Relaxed structures from a DFT study of a vacancy of S next to interstitial H in ZnS (F-43m)

They can include metastable forms and reference structures, such as a clean host or a free molecule. Learned potentials proposed many of the starting structures, and made any amorphous part.

A periodic cell (HS127Zn128, charge -1), relaxed in HSE06:
256
Lattice="-10.8504 10.8504 10.8504 10.8504 -10.8504 10.8504 10.8504 10.8504 -10.8504" pbc="T T T"
Zn 8.148 10.822 -8.133
S 6.793 9.47 -6.779
S 12.191 9.462 -6.795
S 9.493 12.195 -6.775
S 9.505 6.788 -6.713
Zn 5.434 5.417 -5.402
Zn 16.25 5.426 -5.426
Zn 10.879 5.454 -5.381
Zn 8.146 8.129 -5.402
Zn 13.554 8.13 -5.421
Zn 5.435 10.83 -5.435
Zn 10.85 10.825 -5.426
Zn 8.137 13.555 -5.421
S 4.07 9.493 -4.066
S 6.773 12.204 -4.066
S 4.059 4.069 -4.039
S 9.493 4.069 -4.042
S 14.928 4.069 -4.039
S 6.776 6.787 -4.037
S 12.227 6.803 -4.012
S 9.493 9.504 -4.039
Zn 5.409 2.71 -2.683
Zn 10.847 2.716 -2.699
Zn 16.283 2.707 -2.698
Zn 2.704 5.432 -2.698
Zn 8.14 5.422 -2.699
Zn 13.578 5.429 -2.683
Zn 5.42 8.142 -2.697
Zn 10.853 8.153 -2.683
Zn 8.131 10.859 -2.698
Zn 5.406 13.559 -2.71
S 6.77 14.92 -1.362
S 4.05 17.621 -1.36
S 4.049 1.344 -1.337
S 9.496 1.348 -1.335
S 14.935 1.342 -1.338
S 6.772 4.072 -1.335
S 12.215 4.067 -1.335
S 4.052 6.797 -1.338
S 9.491 6.79 -1.335
S 6.766 9.511 -1.338
S 4.04 12.221 -1.345
Zn 2.693 2.706 0.009
Zn 8.128 2.704 0.009
Zn 13.575 2.703 0.008
Zn 5.412 5.435 0.008
Zn 10.859 5.435 0.009
Zn 2.696 8.168 0.009
Zn 8.128 8.151 0.008
Zn 0.021 10.92 0.04
Zn 5.394 10.866 0.009
Zn 2.642 13.542 0.04
Zn 5.4 16.26 0.002
Zn 2.62 18.897 0.013
S 1.212 17.488 1.295
S 1.339 1.343 1.357
S 6.76 1.335 1.352
S 12.23 1.333 1.364
S 17.648 1.342 1.357
S -1.357 4.069 1.357
S 4.052 4.07 1.357
S 9.493 4.069 1.357
S 14.935 4.068 1.357
S 1.339 6.797 1.357
S 6.757 6.806 1.364
S 12.227 6.803 1.352
S -1.355 9.522 1.356
S 9.493 9.51 1.357
S 4.004 9.558 1.375
S 6.766 12.223 1.357
S 1.182 12.381 1.431
S 4.041 14.918 1.356
Zn 2.691 -0.028 2.708
Zn 8.129 -0.014 2.704
Zn 13.607 -0.044 2.698
Zn -0.01 2.704 2.715
Zn 5.41 2.704 2.704
Zn 10.86 2.702 2.701
Zn 16.294 2.704 2.705
Zn -2.704 5.434 2.715
Zn 2.693 5.434 2.705
Zn 8.127 5.436 2.701
Zn 13.577 5.434 2.704
Zn -0.012 8.166 2.717
Zn 5.38 8.182 2.698
Zn 10.858 8.152 2.704
Zn -2.683 10.923 2.713
Zn 8.128 10.87 2.705
Zn 2.587 10.976 2.685
Zn 5.396 13.574 2.717
Zn 2.64 16.246 2.712
Zn -0.031 18.916 2.712
Zn -0.482 14.044 2.815
Zn -2.233 15.795 2.815
S 9.492 1.347 4.049
S 6.771 4.068 4.049
S 12.215 4.07 4.049
S 9.494 6.791 4.049
S 6.767 -1.372 4.053
S 12.221 -1.376 4.052
S 4.052 1.342 4.053
S 14.938 1.341 4.052
S -4.057 4.068 4.063
S 1.343 4.071 4.064
S -1.357 6.793 4.076
S 4.048 6.797 4.052
S -4.055 9.526 4.056
S 1.344 9.519 4.071
S 6.766 9.514 4.052
S -1.369 12.2 4.138
S 4.044 12.219 4.071
S -4.077 14.908 4.138
S 1.362 14.931 4.138
S 6.769 14.919 4.076
S 4.036 17.617 4.056
Zn 10.858 -5.425 5.43
Zn 8.13 -2.725 5.41
Zn 13.583 -2.723 5.416
Zn 5.417 -0.007 5.409
Zn 10.857 -0.016 5.395
Zn 2.699 2.706 5.41
Zn 8.136 2.712 5.403
Zn 13.578 2.705 5.395
Zn -0.001 5.434 5.43
Zn 5.409 5.433 5.395
Zn 10.851 5.426 5.403
Zn -2.714 8.163 5.425
Zn 2.701 8.159 5.416
Zn 8.129 8.154 5.395
Zn -5.418 10.859 5.429
Zn -0.009 10.86 5.448
Zn 5.403 10.861 5.416
Zn 2.702 13.572 5.448
Zn 8.129 13.563 5.43
Zn -2.742 13.534 5.469
S 12.225 1.338 6.734
S 6.762 6.801 6.734
S 9.493 -6.781 6.782
S 6.772 -4.067 6.778
S 12.209 -4.061 6.785
S 4.069 -1.355 6.779
S 9.497 -1.368 6.751
S 1.357 1.348 6.778
S 6.777 1.352 6.753
S -1.357 4.069 6.782
S 4.056 4.072 6.751
S 9.493 4.069 6.751
S 14.931 4.066 6.751
S -4.071 6.79 6.778
S 1.364 6.785 6.785
S 12.21 6.786 6.753
S -1.357 9.485 6.812
S 4.067 9.496 6.784
S 9.49 9.507 6.751
S -4.091 12.185 6.838
S 1.36 12.202 6.814
S 6.777 12.199 6.785
Zn 8.136 -5.419 8.135
Zn 5.43 -2.7 8.144
Zn 10.854 -2.694 8.141
Zn 2.725 0.006 8.144
Zn 8.139 -0.011 8.102
Zn 13.56 0.002 8.137
Zn 0.005 2.712 8.135
Zn 5.414 2.715 8.102
Zn 10.87 2.693 8.082
Zn -2.719 5.426 8.135
Zn 2.73 5.43 8.141
Zn 8.117 5.446 8.082
Zn 13.574 5.424 8.102
Zn -5.439 8.132 8.144
Zn 5.426 8.136 8.137
Zn 10.848 8.149 8.102
Zn -8.144 10.838 8.144
Zn 8.133 10.832 8.141
Zn 0.006 8.13 8.152
Zn -2.716 10.835 8.167
Zn 2.716 10.847 8.154
S 9.524 1.325 9.42
S 12.238 4.039 9.419
S 6.75 4.099 9.42
S 9.463 6.814 9.42
S 6.793 -6.781 9.501
S 12.194 -6.781 9.501
S 4.088 -4.056 9.514
S 9.493 -4.058 9.489
S 1.369 -1.336 9.514
S 6.792 -1.338 9.491
S 12.192 -1.327 9.505
S -1.357 1.369 9.501
S 4.087 1.368 9.491
S 1.366 4.068 9.489
S -1.357 6.77 9.501
S 4.097 6.768 9.505
S -4.082 9.475 9.513
S 1.371 9.478 9.512
S 6.794 9.466 9.505
S 12.195 9.476 9.491
S 9.494 12.197 9.489
Zn 8.297 2.872 10.672
Zn 10.691 5.267 10.671
Zn 8.145 -8.147 10.851
Zn 5.444 -5.419 10.859
Zn 10.842 -5.416 10.851
Zn 2.749 -2.675 10.863
Zn 8.153 -2.687 10.852
Zn 0.006 0.02 10.859
Zn 5.517 0.092 10.864
Zn -2.722 2.721 10.851
Zn 2.737 2.729 10.852
H 9.494 4.069 10.922
Zn 0.009 5.418 10.851
Zn 5.494 5.447 10.89
Zn -2.72 8.119 10.859
Zn 2.742 8.122 10.86
Zn 8.116 8.068 10.89
Zn -5.463 10.813 10.863
Zn 0.009 10.838 10.858
Zn 5.44 10.82 10.86
Zn 10.834 10.826 10.852
S 6.925 1.5 12.146
S 6.797 -4.055 12.208
S 4.125 -1.3 12.194
S 1.369 1.373 12.208
S -1.357 4.069 12.208
S 4.096 4.071 12.206
S -4.083 6.765 12.208
S 1.371 6.765 12.207
S -6.838 9.438 12.194
S 4.132 9.43 12.226
S -1.356 9.478 12.208
S 9.492 9.467 12.206
S 6.955 6.608 12.282
Zn 5.55 8.013 13.536
Zn 5.446 -2.684 13.558
Zn 2.741 0.021 13.558
Zn 0.008 2.722 13.565
Zn 5.497 2.743 13.563
Zn -2.722 5.416 13.565
Zn 2.74 5.414 13.568
Zn -5.454 8.117 13.558
Zn 0.008 8.119 13.556
S 4.084 -4.054 14.903
S 1.37 -1.34 14.903
S -1.358 1.369 14.914
S 4.1 1.371 14.906
S 1.367 4.069 14.926
S -1.355 6.769 14.914
S 4.093 6.77 14.922
Zn 5.437 -5.418 16.261
Zn 2.72 -2.705 16.259
Zn 0.006 0.013 16.261
Zn 2.737 2.713 16.275
S 4.068 -1.357 17.63
S 1.364 1.355 17.628
Zn 0 2.707 18.985

A periodic cell (HS127Zn128, charge +3), relaxed in DD-r2SCAN (18.4% exact exchange):
256
Lattice="-10.7864 10.7864 10.7864 10.7864 -10.7864 10.7864 10.7864 10.7864 -10.7864" pbc="T T T"
S 9.437 9.459 -9.435
Zn 10.781 8.148 -8.095
Zn 8.079 10.809 -8.08
S 9.47 6.769 -6.707
S 6.745 9.432 -6.74
S 6.742 14.828 -6.741
Zn 5.39 10.791 -5.389
Zn 5.33 5.435 -5.299
Zn 10.784 5.392 -5.325
Zn 8.089 8.147 -5.335
S 4.056 14.817 -4.058
S 4.027 4.031 -4.021
S 9.445 4.053 -4.004
S 14.85 4.064 -4.023
S 6.75 6.755 -4.028
S 12.142 6.75 -4.033
S 4.047 9.437 -4.045
S 9.456 9.458 -4.023
S 6.743 12.131 -4.046
Zn 5.385 2.696 -2.666
Zn 10.801 2.689 -2.657
Zn 16.192 2.694 -2.684
Zn 2.681 5.394 -2.677
Zn 8.081 5.409 -2.657
Zn 13.485 5.396 -2.679
Zn 5.387 8.104 -2.678
Zn 10.788 8.093 -2.679
Zn 2.706 10.784 -2.702
Zn 8.086 10.8 -2.684
Zn 5.405 13.479 -2.698
Zn 2.743 16.182 -2.743
S 1.354 9.433 -1.354
S 4.045 12.132 -1.35
S 4.039 1.342 -1.339
S 9.436 1.347 -1.34
S 20.219 1.348 -1.348
S 14.834 1.354 -1.345
S 1.342 4.04 -1.342
S 6.739 4.044 -1.34
S 12.142 4.052 -1.336
S 4.047 6.738 -1.35
S 9.444 6.75 -1.336
S 6.746 9.442 -1.345
S 6.74 14.827 -1.348
S 4.036 17.523 -1.342
S 1.342 20.217 -1.342
Zn 0.346 16.527 -0.347
Zn 0.006 0.022 -0.008
Zn 5.4 0.008 0.005
Zn 10.785 -0.002 0.008
Zn 16.181 0.013 -0.001
Zn 2.694 2.699 0.005
Zn 8.089 2.697 0.009
Zn 13.486 2.695 0.009
Zn -0.001 5.384 0.003
Zn 5.39 5.393 0.008
Zn 10.778 5.386 0.008
Zn 16.175 5.375 -0.001
Zn 13.44 8.048 0.008
Zn 2.704 8.076 -0.003
Zn 8.087 8.094 0.009
Zn 0.016 10.722 0.014
Zn 5.405 10.789 -0.001
Zn 10.767 10.784 -0.001
Zn 2.756 13.493 0.005
S 9.436 -1.349 1.348
S 14.819 -1.336 1.334
S 12.133 1.351 1.347
S 17.527 1.35 1.348
S 4.043 4.044 1.348
S 1.353 6.736 1.342
S 6.743 6.741 1.347
S -1.336 9.4 1.345
S 4.056 9.427 1.334
S 1.365 12.117 1.326
S 6.742 12.135 1.348
S 4.055 -1.337 1.364
S 1.346 1.35 1.351
S 6.742 1.35 1.352
S 9.436 4.044 1.352
S 14.832 4.044 1.352
S 12.123 6.731 1.365
S 9.436 9.44 1.352
S 4.065 14.831 1.351
S 1.363 17.544 1.378
Zn 5.404 -2.697 2.697
Zn 10.779 -2.692 2.693
Zn 16.129 -2.643 2.705
Zn 2.695 0.012 2.697
Zn 8.09 -0.001 2.689
Zn 13.476 0.01 2.694
Zn -0.005 2.698 2.692
Zn 5.391 2.698 2.689
Zn 10.787 2.697 2.69
Zn 16.181 2.697 2.696
Zn -2.69 5.375 2.705
Zn 2.7 5.387 2.693
Zn 8.09 5.395 2.69
Zn 13.486 5.384 2.699
Zn 0.029 8.046 2.718
Zn 5.402 8.083 2.694
Zn 10.776 8.094 2.699
Zn 2.75 10.737 2.705
Zn 8.089 10.789 2.696
Zn 5.415 13.473 2.706
Zn 2.754 16.176 2.691
Zn -2.574 10.624 2.814
Zn 0.382 13.128 3.069
Zn -3.052 16.563 3.069
S 14.834 -4.045 4.048
S 12.141 -1.354 4.036
S 6.745 -1.349 4.045
S 9.441 1.344 4.038
S 14.837 1.342 4.039
S -1.352 1.353 4.045
S 4.043 1.353 4.045
S 6.736 4.049 4.038
S 12.137 4.041 4.044
S 1.337 4.053 4.034
S 4.038 6.749 4.036
S 9.433 6.745 4.044
S 1.347 9.442 4.048
S 6.734 9.445 4.039
S 4.038 12.139 4.046
S 9.434 12.136 4.045
S 4.048 -4.04 4.051
S 1.352 -1.344 4.051
S -1.354 6.74 4.05
S 14.828 6.74 4.05
S -4.059 9.427 4.063
S 12.132 9.436 4.05
S -1.342 12.117 4.116
S -4.064 14.838 4.116
S 1.375 14.864 4.079
Zn 10.78 -5.394 5.398
Zn 2.698 -2.694 5.395
Zn 8.094 -2.714 5.364
Zn 13.475 -2.688 5.4
Zn -0.007 0.012 5.386
Zn 5.383 -0.009 5.369
Zn 10.797 -0.003 5.367
Zn -2.699 2.699 5.397
Zn 2.678 2.702 5.364
Zn 8.087 2.695 5.35
Zn 13.492 2.691 5.374
Zn -5.385 5.389 5.388
Zn -0.002 5.388 5.398
Zn 5.389 5.405 5.367
Zn 10.798 5.406 5.365
Zn -2.696 8.06 5.419
Zn 2.704 8.083 5.4
Zn 8.083 8.1 5.374
Zn -5.398 10.783 5.427
Zn 5.397 10.785 5.398
Zn 0.041 10.724 5.487
Zn -2.687 13.493 5.497
Zn 2.753 13.483 5.451
S 6.758 -4.055 6.73
S 12.14 -4.051 6.739
S 9.46 -1.377 6.71
S 4.048 -1.344 6.747
S 6.742 1.35 6.727
S 12.145 1.339 6.728
S 1.337 1.366 6.73
S -1.353 4.048 6.742
S 9.436 4.044 6.714
S 4.015 4.068 6.71
S 1.341 6.748 6.739
S 12.131 6.739 6.746
S 6.731 6.753 6.728
S -6.746 9.434 6.75
S 4.042 9.442 6.741
S 9.422 9.45 6.729
S 6.737 12.138 6.74
S -4.055 6.734 6.751
S -1.364 9.422 6.765
S -4.051 12.13 6.761
S 1.361 12.144 6.758
Zn 5.391 -2.743 8.045
Zn 2.649 0 8.045
Zn 8.1 -0.047 7.984
Zn 5.345 2.708 7.984
Zn 10.802 2.711 8.008
Zn 8.103 5.41 8.008
Zn 10.788 8.137 8.043
Zn 10.781 -8.089 8.095
Zn 8.096 -5.408 8.089
Zn 10.796 -2.714 8.085
Zn -0.016 2.704 8.089
Zn -2.697 5.389 8.095
Zn 2.678 5.404 8.085
Zn -5.392 8.09 8.097
Zn 0 8.075 8.11
Zn 5.389 8.1 8.084
Zn -8.091 10.789 8.097
Zn -2.698 10.779 8.12
Zn 2.71 10.782 8.108
Zn 8.085 10.799 8.088
S 6.747 -6.739 9.442
S 4.052 -4.033 9.448
S 9.442 -4.048 9.434
S 6.774 -1.361 9.417
S 1.359 -1.34 9.448
S 9.487 1.294 9.379
S -1.347 1.355 9.442
S 4.031 1.382 9.417
S 1.344 4.05 9.434
S 12.15 4.016 9.419
S 6.686 4.095 9.379
S -1.355 6.736 9.444
S 4.038 6.749 9.432
S 9.408 6.758 9.419
S -4.052 9.433 9.448
S 1.343 9.442 9.437
S 6.738 9.44 9.436
Zn 7.765 2.373 10.26
Zn 5.039 -0.353 10.439
Zn 8.091 -8.089 10.789
Zn 8.09 -2.754 10.796
Zn -2.697 2.699 10.789
Zn 2.638 2.698 10.796
Zn -5.372 5.4 10.779
Zn -0.011 5.394 10.79
Zn 5.327 5.41 10.8
Zn -8.047 8.134 10.787
Zn -2.695 8.089 10.792
Zn 2.681 8.098 10.784
Zn 8.098 8.15 10.791
S 9.436 -6.742 12.134
S 6.74 -4.06 12.139
S 1.332 1.348 12.139
S -1.35 4.044 12.134
S 4.006 4.058 12.131
S -4.045 6.741 12.138
S 1.341 6.747 12.129
S 6.723 6.759 12.112
S 4.028 -1.364 12.166
S 6.997 1.605 12.327
H 7.852 2.459 12.907
Zn 5.408 -2.739 13.494
Zn 2.653 0.016 13.494
Zn -0.019 2.705 13.491
Zn -2.696 5.389 13.479
Zn 2.652 5.424 13.504
Zn 5.23 2.82 13.6
S 4.033 1.336 14.849
S -4.041 4.043 14.832
S 1.346 4.041 14.836
S -1.342 6.731 14.821
Zn 2.697 -2.695 16.181
Zn -0.006 0.009 16.174
Zn -2.696 2.696 16.184
Zn 2.666 2.698 16.205
Zn -5.382 5.388 16.173
S 1.34 1.339 17.538
S -1.346 4.041 17.528

A periodic cell (HS127Zn128, charge +1), relaxed in DD-r2SCAN (18.4% exact exchange):
256
Lattice="-10.7864 10.7864 10.7864 10.7864 -10.7864 10.7864 10.7864 10.7864 -10.7864" pbc="T T T"
S 9.437 9.473 -9.438
Zn 10.777 8.147 -8.098
Zn 8.08 10.818 -8.08
S 9.457 6.769 -6.73
S 6.743 9.443 -6.743
S 6.742 14.826 -6.742
Zn 5.356 5.394 -5.357
Zn 8.086 8.134 -5.354
Zn 5.388 10.793 -5.389
S 12.124 6.728 -4.066
S 4.054 14.818 -4.054
S 9.434 4.042 -4.043
S 6.745 6.741 -4.05
S 4.048 9.433 -4.048
S 9.451 9.453 -4.033
S 6.744 12.132 -4.043
Zn 5.397 2.691 -2.69
Zn 2.689 5.392 -2.69
Zn 8.09 5.394 -2.688
Zn 13.477 5.387 -2.707
Zn 5.391 8.089 -2.692
Zn 10.794 8.083 -2.695
Zn 2.697 10.774 -2.698
Zn 8.089 10.794 -2.684
Zn 5.399 13.477 -2.692
Zn 2.732 16.18 -2.733
S 12.13 4.045 -1.353
S 17.509 4.039 -1.366
S 4.051 6.732 -1.35
S 14.825 6.734 -1.358
S 1.359 9.409 -1.36
S 4.044 12.127 -1.351
S 1.367 14.805 -1.367
S 4.046 1.346 -1.345
S 1.347 4.04 -1.347
S 6.745 4.042 -1.349
S 9.439 6.742 -1.35
S 6.742 9.435 -1.348
S 6.74 14.828 -1.344
S 4.039 17.527 -1.344
Zn 0.305 16.479 -0.305
Zn 0.008 0.032 -0.009
Zn 5.405 0.007 0
Zn 16.171 0.018 -0.011
Zn 2.702 2.702 0.002
Zn 8.095 2.694 0.002
Zn 13.476 2.697 -0.003
Zn -0.002 5.388 0.001
Zn 5.398 5.389 0.003
Zn 10.787 5.393 0.001
Zn 16.173 5.387 -0.007
Zn 2.703 8.072 0.004
Zn 8.09 8.088 0.003
Zn 0.016 10.739 -0.016
Zn 5.392 10.777 0.004
Zn 10.788 10.78 -0.001
Zn 2.719 13.46 0.018
S 9.437 -1.351 1.348
S 14.819 -1.334 1.335
S 12.128 1.35 1.345
S 17.521 1.356 1.343
S -1.349 4.039 1.348
S 9.437 4.047 1.348
S 14.825 4.043 1.345
S 6.74 6.742 1.35
S 12.135 6.742 1.347
S -1.349 9.423 1.349
S 4.036 9.436 1.35
S 9.437 9.436 1.348
S 1.326 12.128 1.325
S 6.739 12.129 1.348
H -1.349 14.131 1.349
S 4.046 14.828 1.346
S 4.056 -1.334 1.362
S 6.747 1.35 1.352
S 1.354 1.356 1.354
S 4.05 4.043 1.352
S 1.351 6.729 1.351
S 1.359 17.555 1.368
Zn -0.177 13.444 2.521
Zn 5.394 -2.703 2.705
Zn 16.14 -2.653 2.7
Zn 2.704 0.018 2.708
Zn 8.088 -0.007 2.699
Zn 13.47 0.007 2.697
Zn 0.008 2.707 2.705
Zn 5.398 2.697 2.7
Zn 10.78 2.694 2.695
Zn 16.172 2.702 2.695
Zn -2.696 5.388 2.696
Zn 2.702 5.387 2.704
Zn 8.088 5.393 2.696
Zn 13.477 5.389 2.694
Zn -0.001 8.074 2.697
Zn 5.388 8.087 2.699
Zn 10.785 8.088 2.694
Zn -2.714 10.739 2.714
Zn 2.681 10.784 2.694
Zn 8.087 10.78 2.698
Zn 5.398 13.475 2.697
Zn 2.691 16.141 2.704
Zn -3.002 16.479 3.002
S 1.221 14.793 3.919
S 9.436 -4.044 4.046
S 12.134 -1.351 4.044
S 1.351 -1.341 4.049
S 9.438 1.342 4.047
S 14.829 1.346 4.042
S 6.745 4.045 4.05
S 12.13 4.042 4.046
S -1.346 6.729 4.049
S 9.435 6.742 4.047
S 14.824 6.732 4.047
S 1.344 9.431 4.041
S 6.734 9.436 4.048
S 12.133 9.435 4.045
S -1.373 12.128 4.024
S 4.025 12.139 4.031
S 9.434 12.136 4.039
S 6.736 14.831 4.041
S 4.023 17.514 4.035
S 6.738 -1.35 4.052
S -1.344 1.356 4.052
S 4.055 1.354 4.059
S 1.366 4.039 4.063
S 4.05 6.734 4.055
S -4.057 9.409 4.057
S -4.064 14.806 4.064
Zn 2.627 13.488 5.324
Zn 2.698 -2.7 5.396
Zn 8.087 -2.699 5.398
Zn 13.478 -2.697 5.395
Zn 0.01 0.018 5.401
Zn 5.4 0.004 5.408
Zn 10.782 -0.009 5.393
Zn -2.696 2.702 5.4
Zn 2.726 2.705 5.424
Zn 8.089 2.689 5.388
Zn 13.478 2.691 5.387
Zn -5.387 5.392 5.387
Zn 0.007 5.387 5.399
Zn 5.398 5.387 5.404
Zn 10.785 5.394 5.385
Zn -2.693 8.072 5.4
Zn 2.696 8.084 5.393
Zn 8.081 8.083 5.392
Zn -5.395 10.774 5.395
Zn -0.004 10.784 5.378
Zn 5.378 10.79 5.386
Zn -2.68 13.46 5.417
Zn 8.086 13.484 5.387
Zn 0.007 16.141 5.389
Zn 5.382 16.173 5.388
S 6.731 -4.052 6.736
S 12.136 -4.054 6.735
S 4.045 -1.351 6.743
S 12.137 1.34 6.742
S -1.346 4.043 6.748
S 9.44 4.042 6.74
S -4.048 6.732 6.748
S 1.357 6.734 6.748
S 12.13 6.741 6.747
S -6.746 9.433 6.745
S -1.348 9.436 6.733
S 4.043 9.435 6.741
S 9.424 9.453 6.73
S -4.048 12.127 6.741
S 1.334 12.139 6.723
S 6.727 12.14 6.731
S 3.996 14.821 6.694
S 9.436 -1.35 6.75
S 1.361 1.354 6.753
S 6.755 1.352 6.761
S 4.092 4.035 6.79
S 6.751 6.728 6.763
S -6.752 14.818 6.751
Zn 10.784 -8.084 8.084
Zn 8.082 -5.399 8.084
Zn 5.393 -2.702 8.09
Zn 10.782 -2.714 8.083
Zn 2.71 0.004 8.097
Zn 8.092 -0.003 8.105
Zn 0.002 2.697 8.096
Zn 10.768 2.673 8.067
Zn -2.694 5.389 8.095
Zn 2.706 5.387 8.095
Zn 8.081 5.354 8.095
Zn -5.389 8.089 8.089
Zn 0.001 8.087 8.085
Zn 5.39 8.087 8.088
Zn 10.789 8.134 8.051
Zn -8.086 10.793 8.086
Zn -2.694 10.777 8.09
Zn 2.689 10.79 8.076
Zn 8.078 10.804 8.082
Zn 0 13.475 8.095
Zn 5.362 13.491 8.06
Zn 5.462 2.701 8.159
S 9.432 -9.431 9.432
S 9.434 -4.057 9.435
S 1.355 -1.35 9.435
S 6.745 -1.356 9.442
S -1.345 1.35 9.444
S 1.352 4.045 9.443
S -1.348 6.742 9.437
S 4.065 6.728 9.449
S 9.418 6.769 9.427
S -9.441 9.443 9.44
S -4.046 9.435 9.439
S 1.351 9.436 9.431
S 6.737 9.445 9.435
S -1.349 12.129 9.437
S 4.033 12.14 9.425
S 9.461 1.342 9.46
S 4.063 1.352 9.452
S 6.867 4.007 9.565
Zn 8.08 -8.08 10.778
Zn 2.701 -2.699 10.785
Zn 8.089 -2.713 10.787
Zn 5.408 -0.003 10.79
Zn -2.696 2.694 10.792
Zn 2.691 2.689 10.786
Zn -5.386 5.394 10.787
Zn -0.001 5.393 10.785
Zn 5.397 5.354 10.779
Zn -8.052 8.134 10.784
Zn -2.695 8.088 10.787
Zn 2.695 8.083 10.778
Zn 8.098 8.147 10.795
Zn 0 10.78 10.785
Zn 8.265 2.658 10.963
S 6.737 -4.057 12.132
S 4.053 -1.35 12.134
S 1.349 1.342 12.135
S -1.349 4.047 12.135
S 4.043 4.042 12.138
S -4.047 6.742 12.137
S 1.349 6.742 12.133
S 6.73 6.769 12.116
S 6.762 1.342 12.159
Zn 5.386 -2.714 13.479
Zn 2.696 -0.009 13.48
Zn -0.002 2.694 13.477
Zn 5.369 2.673 13.465
Zn -2.696 5.393 13.484
Zn 2.688 5.394 13.482
Zn -0.003 8.088 13.482
S 4.044 1.34 14.834
S 1.348 4.042 14.827
S 4.049 6.741 14.828
Zn 2.697 -2.697 16.175
Zn -0.001 0.007 16.168
Zn 2.689 2.691 16.175
Zn -0.004 5.389 16.174
S 1.345 1.346 17.527
S -1.352 4.043 17.522
